LaNi2N4 (I41/a)

LaNi2N4 was built from LaNi2O4 (I41/a; itself a constructed crystal) by replacing O by N.

The geometry is from r2SCAN (our DFT code, 500 eV cutoff) under symmetry constraints. Values from the hybrid HSE06 (our DFT code) and PBEsol (our DFT code) follow a separate relaxation.

Computing times, on virtual CPUs of a shared AMD EPYC server
Method | k-points | One run
r2SCAN (our DFT code) | 8×8×8 | 92 s on 1 CPU
PBEsol (our DFT code) | 8×8×8 | 74 s on 1 CPU
r2SCAN (our DFT code, second run) | 8×8×8 | 88 s on 1 CPU
rMS-RPBEl (VASP) | 8×8×8 | not given
HSE06 (our DFT code) | 8×8×8 | 2 min on 16 CPUs
PBEsol+DMFT (w2dynamics) | 6×6×6 | not given
One run is the wall time to compute the 14-atom cell from scratch, at fixed geometry with those k-points, plus any analysis of its bands, orbitals and charges, which differs between methods. DMFT's k-points and times are for primitive cells, which can have fewer atoms, and one run covers its bands and all the iterations of its loop.

A machine-learned potential finds that this structure, once disturbed, distorts and gains at least 514 meV per atom. The properties listed below are for a state with no moment on Ni. HSE06 tends to make a metal's bands too wide and its moments too large, so a GGA is often nearer to measurement. The density of states is a broadened average over interpolated bands, and can be 20% or more from the value at the Fermi level itself.

The crystal is tetragonal (I41/a). Its primitive cell in extended XYZ format, in Å:
14
Lattice="-2.8545 2.8545 4.9713 2.8545 -2.8545 4.9713 2.8545 2.8545 -4.9713" pbc="T T T"
N 0.755 1.492 4.507
N 2.1 -1.492 2.949
N 1.362 0.755 2.022
N 1.492 -0.755 5.435
N 2.1 1.362 -0.464
N 3.609 1.492 2.949
N 4.347 -0.755 2.022
N 1.362 3.609 0.464
Ni 0 1.427 6.214
Ni 1.427 0 3.728
Ni 2.855 1.427 1.243
Ni 1.427 2.855 -1.243
La 0 2.855 2.486
La 0 0 0

Property | r2SCAN | HSE06 | PBEsol
Formation energy (eV/atom) | 0.244 | 0.572 | 0.217
Volume per atom (Å³) | 11.57 | 11.71 | 11.20
Bulk modulus (GPa) | 139 | n/a | 145
Density of states within 0.4 eV of E_F (states/eV per atom) | 0.90 | 0.43 | 0.95
Shear modulus (GPa) | 24 | n/a | 22
Debye temperature from elasticity (K) | 289 | n/a | 278

It has no band gap in r2SCAN, and the states at the Fermi level are mainly N p and Ni d. It has none in HSE06 either. The hybrid HSE12s in our DFT code has no result, as its electronic state failed the program's own checks. Dynamical mean-field theory (PBEsol+DMFT in w2dynamics; U = 8.9 eV and J = 0.93 eV on Ni d; a static U of 6 eV on N p; no 4f states) describes the paramagnet at 600 K. Such results depend on U and J, and some true Mott insulators stay metals. The paramagnet is a Fermi liquid. It has a mass enhancement of 1.1 and no large unscreened d moment.

At 0 K, PBEsol finds it unstable, with imaginary vibration at the zone centre (down to 89i cm⁻¹). In r2SCAN it is unstable against its elements.